Relaxed surfaces of SrHf2N3 (P-3m1)

Miller indices refer to the conventional cell with roughly a = 3.3 Å, c = 8.5 Å. A slab's termination, or an adsorbate's site, needn't be the most stable one. Unless it was free, the lattice is the bulk crystal's, which may come from another functional.

A (0001) slab (8 Hf, 12 N and 4 Sr atoms), relaxed in r2SCAN:
24
Lattice="3.2807 0 0 0 5.6824 0 0 0 32.4819" pbc="T T F"
Sr 0 0.126 7.789
N 1.64 4.797 9.499
N 0 1.839 9.633
Hf 0 3.756 10.512
Hf 1.64 0.968 10.641
N 1.64 2.861 11.958
N 0 5.657 11.989
Hf 0 1.903 13.325
Hf 1.64 4.731 13.301
N 1.64 0.951 14.423
N 0 3.785 14.421
Sr 0 0 16.241
Sr 1.64 2.841 16.241
N 0 1.897 18.061
N 1.64 4.732 18.059
Hf 1.64 0.951 19.181
Hf 0 3.779 19.157
N 0 0.025 20.493
N 1.64 2.821 20.524
Hf 1.64 4.714 21.841
Hf 0 1.926 21.97
N 0 3.843 22.849
N 1.64 0.886 22.983
Sr 0 5.557 24.693

A (0001) slab with Sr beyond the crystal's formula (4 Hf, 6 N and 3 Sr atoms), relaxed in r2SCAN:
13
Lattice="3.2807 0 0 -1.6404 2.8412 0 0 0 32.4819" pbc="T T F"
Sr 0 0 7.763
N 0 1.894 9.496
Hf 1.64 0.947 10.621
N 0 0 11.973
Hf 0 1.894 13.315
N 1.64 0.947 14.418
Sr 0 0 16.241
N 0 1.894 18.064
Hf 1.64 0.947 19.167
N 0 0 20.509
Hf 0 1.894 21.861
N 1.64 0.947 22.986
Sr 0 0 24.719
